Relaxed structures: Pm-3n Nb3Ge(100) on P4/mbm Hf3Ge2(100)

2 cells of Nb3Ge(100) on 2 of Hf3Ge2(100), with [01-1] along [010]; the film is strained by +1.5% and −2.4% in the plane and +0.5% along its normal. The learned potential PET-MAD placed the film on the substrate, for up to three pairs of terminations. DFT then relaxed up to 6 Å on each side of the interface, with the rest of the substrate held and the rest of the film rigid, and the same atoms of each slab alone.

The interface (26 Ge, 24 Hf and 30 Nb atoms), relaxed in r2SCAN+rVV10:
80
Lattice="0 7.0883 0 -7.3683 0 0 0 0 40.32" pbc="T T F"
Ge -3.684 2.689 7.287
Ge 0 2.689 7.287
Hf -5.527 4.573 7.724
Hf -1.843 4.573 7.724
Hf -5.528 1.265 8.689
Hf -1.844 1.265 8.689
Ge -3.684 6.18 8.877
Ge 0 6.18 8.877
Hf -7.367 3.55 9.942
Hf -3.683 3.55 9.942
Ge -3.684 0.92 10.807
Ge 0 0.92 10.807
Hf -5.527 5.891 11.064
Hf -1.842 5.891 11.064
Hf -5.526 2.339 12.234
Hf -1.842 2.339 12.234
Ge -3.684 4.47 12.513
Ge 0 4.47 12.513
Hf -3.684 0 13.439
Hf 0 0 13.439
Ge -3.684 2.619 14.364
Ge 0 2.619 14.364
Hf -5.526 4.749 14.643
Hf -1.842 4.749 14.643
Hf -5.521 1.214 15.821
Hf -1.842 1.196 15.789
Ge -7.364 6.167 16.078
Ge -3.689 6.165 16.074
Hf -3.659 3.546 16.992
Hf -0.02 3.545 16.984
Ge -0.026 0.928 17.97
Ge -3.627 0.962 17.957
Hf -5.508 5.915 18.199
Hf -1.837 5.91 18.212
Hf -5.524 2.396 19.273
Hf -1.822 2.357 19.507
Ge -3.687 4.422 19.613
Ge -7.349 4.468 19.593
Hf -3.805 0.051 20.593
Hf -7.238 0.049 20.735
Nb -1.892 5.034 21.366
Nb -5.426 4.889 21.542
Nb -7.091 2.783 21.691
Nb -4.175 2.66 22.502
Nb -2.168 0.712 22.895
Ge -5.182 0.061 23.02
Ge -1.682 3.313 23.299
Nb -0.27 5.671 23.302
Nb -3.347 5.255 23.915
Nb -7.068 1.623 24.103
Nb -4.227 0.729 25.484
Ge -5.171 3.38 25.502
Nb -6.089 6.08 25.52
Ge -1.509 6.904 25.543
Nb -2.482 2.484 25.602
Nb -0.607 4.234 25.637
Nb -7.003 1.611 26.748
Nb -3.375 5.147 26.722
Nb -2.44 0.707 28.091
Nb -4.265 2.5 28.091
Ge -1.508 3.373 28.089
Nb -6.124 4.251 28.091
Nb -0.581 6.044 28.091
Ge -5.192 6.917 28.089
Nb -7.036 1.6 29.399
Nb -3.352 5.144 29.399
Ge -5.197 3.371 30.59
Ge -1.513 6.915 30.59
Nb -4.261 0.707 30.652
Nb -2.442 2.499 30.65
Nb -0.576 4.251 30.652
Nb -6.126 6.043 30.65
Nb -7.038 1.603 32.09
Nb -3.354 5.147 32.09
Nb -2.386 0.69 33.077
Nb -4.324 2.509 33.084
Ge -1.508 3.377 33.09
Nb -6.07 4.235 33.077
Nb -0.639 6.054 33.084
Ge -5.192 6.921 33.09

The strained slab of Pm-3n Nb3Ge(100) alone (10 Ge and 30 Nb atoms), relaxed in r2SCAN+rVV10:
40
Lattice="0 7.0883 0 -7.3683 0 0 0 0 25.6" pbc="T T F"
Nb -6.977 1.57 7.144
Nb -3.293 5.114 7.144
Ge -1.45 3.343 8.345
Ge -5.134 6.887 8.345
Nb -2.366 0.633 8.416
Nb -4.219 2.51 8.416
Nb -6.05 4.177 8.416
Nb -0.535 6.054 8.416
Nb -6.976 1.572 9.566
Nb -3.292 5.116 9.566
Nb -4.174 0.688 10.909
Nb -2.41 2.455 10.91
Ge -5.134 3.343 10.944
Nb -0.49 4.232 10.909
Nb -6.095 6 10.91
Ge -1.45 6.888 10.944
Nb -6.976 1.57 12.204
Nb -3.292 5.115 12.204
Nb -2.38 0.675 13.477
Nb -4.206 2.468 13.477
Ge -1.448 3.342 13.476
Nb -6.064 4.219 13.477
Nb -0.522 6.012 13.477
Ge -5.132 6.886 13.476
Nb -6.977 1.568 14.785
Nb -3.292 5.112 14.785
Nb -4.201 0.675 16.039
Nb -2.382 2.467 16.037
Ge -5.138 3.339 15.976
Nb -0.517 4.219 16.039
Nb -6.066 6.012 16.037
Ge -1.453 6.883 15.976
Nb -6.978 1.571 17.477
Nb -3.294 5.115 17.477
Nb -2.326 0.659 18.464
Nb -4.264 2.478 18.471
Ge -1.448 3.346 18.476
Nb -6.011 4.203 18.464
Nb -0.58 6.022 18.471
Ge -5.132 6.89 18.476

The interface (26 Ge, 24 Hf and 30 Nb atoms), relaxed in r2SCAN+rVV10:
80
Lattice="0 7.0883 0 -7.3683 0 0 0 0 40.32" pbc="T T F"
Hf -3.686 0.029 7.3
Hf -0.002 0.029 7.3
Ge -3.687 2.677 8.06
Ge -0.002 2.677 8.06
Hf -5.529 4.726 8.404
Hf -1.845 4.726 8.404
Hf -5.528 1.21 9.51
Hf -1.844 1.21 9.51
Ge -3.684 6.151 9.821
Ge 0 6.151 9.821
Hf -3.685 3.542 10.74
Hf -0.001 3.542 10.74
Ge -3.684 0.924 11.663
Ge 0.001 0.924 11.663
Hf -5.527 5.89 11.951
Hf -1.843 5.89 11.951
Hf -5.526 2.339 13.076
Hf -1.842 2.339 13.076
Ge -3.684 4.47 13.355
Ge 0 4.47 13.355
Hf -3.684 0 14.28
Hf 0 0 14.28
Ge -3.684 2.619 15.206
Ge 0 2.619 15.206
Hf -5.529 4.752 15.5
Hf -1.838 4.75 15.494
Hf -5.521 1.196 16.634
Hf -1.839 1.213 16.658
Ge -7.364 6.18 16.911
Ge -3.679 6.175 16.913
Hf -3.668 3.536 17.794
Hf -0.009 3.561 17.826
Ge -7.302 1.001 18.792
Ge -3.734 0.971 18.796
Hf -1.801 5.953 19.046
Hf -5.542 5.887 19.067
Hf -1.848 2.257 20.313
Ge -3.578 4.406 20.306
Hf -5.497 2.41 20.522
Ge -0.085 4.388 20.54
Nb -3.599 7.083 21.338
Nb -0.094 7.081 21.257
Nb -5.262 5.195 22.049
Nb -2.393 4.768 22.671
Ge -3.367 2.172 22.885
Nb -0.409 2.852 22.913
Nb -5.846 0.808 23.171
Ge -7.344 5.524 23.403
Nb -1.607 0.324 23.897
Nb -5.244 3.708 24.131
Nb -2.415 2.856 25.394
Nb -4.238 1.107 25.517
Ge -7.057 1.917 25.524
Ge -3.328 5.503 25.479
Nb -0.655 4.583 25.642
Nb -6.074 6.342 25.569
Nb -1.526 0.181 26.711
Nb -5.169 3.714 26.739
Nb -6.106 1.079 28.071
Ge -3.349 1.953 28.07
Nb -0.597 2.83 28.071
Nb -2.422 4.623 28.071
Ge -7.033 5.497 28.07
Nb -4.281 6.374 28.071
Nb -1.509 0.179 29.379
Nb -5.193 3.723 29.379
Nb -4.283 1.078 30.631
Ge -7.038 1.95 30.57
Nb -2.417 2.83 30.633
Nb -0.599 4.622 30.631
Ge -3.354 5.494 30.57
Nb -6.101 6.374 30.633
Nb -1.51 0.182 32.071
Nb -5.194 3.726 32.071
Nb -6.164 1.089 33.065
Ge -3.348 1.956 33.07
Nb -0.543 2.814 33.058
Nb -2.48 4.633 33.065
Ge -7.033 5.501 33.07
Nb -4.227 6.358 33.058

The interface (26 Ge, 24 Hf and 30 Nb atoms), relaxed in r2SCAN+rVV10:
80
Lattice="0 7.0883 0 -7.3683 0 0 0 0 40.32" pbc="T T F"
Ge -3.684 2.689 7.031
Ge 0 2.689 7.031
Hf -5.527 4.573 7.467
Hf -1.843 4.573 7.467
Hf -5.528 1.265 8.433
Hf -1.844 1.265 8.433
Ge -3.684 6.18 8.62
Ge 0 6.18 8.62
Hf -7.367 3.55 9.685
Hf -3.683 3.55 9.685
Ge -3.684 0.92 10.551
Ge 0 0.92 10.551
Hf -5.527 5.891 10.807
Hf -1.842 5.891 10.807
Hf -5.526 2.339 11.977
Hf -1.842 2.339 11.977
Ge -3.684 4.47 12.257
Ge 0 4.47 12.257
Hf -3.684 0 13.182
Hf 0 0 13.182
Ge -3.684 2.619 14.108
Ge 0 2.619 14.108
Hf -5.526 4.749 14.387
Hf -1.842 4.749 14.387
Hf -5.527 1.209 15.537
Hf -1.839 1.198 15.525
Ge -3.68 6.159 15.813
Ge -0.01 6.163 15.813
Hf -0.035 3.548 16.726
Hf -3.605 3.554 16.76
Ge -3.629 0.954 17.652
Ge -0.04 0.97 17.664
Hf -5.55 5.825 17.891
Hf -1.832 5.881 17.997
Hf -5.486 2.425 19.046
Hf -1.857 2.366 19.345
Ge -7.325 4.347 19.449
Ge -3.653 4.489 19.438
Hf -4.141 0.065 20.156
Hf -7.173 7.026 20.169
Nb -5.278 4.585 21.601
Nb -7.038 2.6 21.785
Ge -4.215 2.063 21.893
Nb -1.565 0.821 22.048
Nb -2.957 5.787 21.951
Ge -0.394 5.294 22.194
Nb -5.937 0.043 22.931
Nb -2.26 3.493 22.984
Nb -3.259 0.877 24.399
Ge -0.437 1.761 24.45
Nb -5.103 2.639 24.388
Ge -4.186 5.309 24.429
Nb -6.888 4.419 24.499
Nb -1.407 6.204 24.533
Nb -5.991 7.087 25.648
Nb -2.309 3.523 25.676
Nb -1.401 0.887 26.985
Ge -4.155 1.76 26.986
Nb -6.908 2.634 26.987
Nb -5.085 4.431 26.985
Ge -0.471 5.304 26.986
Nb -3.223 6.178 26.987
Nb -2.314 3.534 28.287
Nb -5.998 7.078 28.287
Ge -0.471 1.759 29.495
Ge -4.155 5.304 29.495
Nb -3.225 0.878 29.581
Nb -5.089 2.643 29.578
Nb -6.91 4.422 29.581
Nb -1.405 6.188 29.578
Nb -2.312 3.53 30.935
Nb -5.996 7.074 30.935
Nb -1.376 0.924 32.073
Ge -4.16 1.761 32.118
Nb -6.937 2.601 32.081
Nb -5.06 4.468 32.073
Ge -0.476 5.305 32.118
Nb -3.253 6.145 32.081
Nb -2.319 3.535 33.342
Nb -6.003 7.079 33.342

The strained slab of Pm-3n Nb3Ge(100) alone (10 Ge and 30 Nb atoms), relaxed in r2SCAN+rVV10:
40
Lattice="0 7.0883 0 -7.3683 0 0 0 0 25.6" pbc="T T F"
Nb -1.349 0.864 7.138
Ge -4.138 1.718 7.071
Nb -6.925 2.573 7.14
Nb -5.033 4.408 7.138
Ge -0.454 5.262 7.07
Nb -3.241 6.118 7.139
Nb -2.296 3.49 8.102
Nb -5.98 7.034 8.102
Nb -3.182 0.851 9.577
Ge -0.453 1.717 9.618
Nb -5.092 2.584 9.578
Nb -6.867 4.395 9.577
Ge -4.137 5.261 9.618
Nb -1.408 6.128 9.578
Nb -2.295 3.489 10.819
Nb -5.979 7.033 10.819
Nb -1.384 0.844 12.12
Ge -4.138 1.717 12.121
Nb -6.89 2.591 12.122
Nb -5.068 4.388 12.12
Ge -0.454 5.261 12.121
Nb -3.206 6.135 12.122
Nb -2.297 3.491 13.422
Nb -5.981 7.035 13.422
Ge -0.454 1.717 14.63
Ge -4.138 5.261 14.63
Nb -3.208 0.835 14.715
Nb -5.072 2.601 14.713
Nb -6.892 4.379 14.715
Nb -1.387 6.145 14.713
Nb -2.295 3.487 16.07
Nb -5.979 7.031 16.07
Nb -1.359 0.882 17.207
Nb -6.92 2.558 17.216
Nb -5.043 4.426 17.207
Nb -3.236 6.102 17.216
Ge -4.143 1.718 17.253
Ge -0.459 5.263 17.253
Nb -2.302 3.492 18.477
Nb -5.986 7.036 18.477
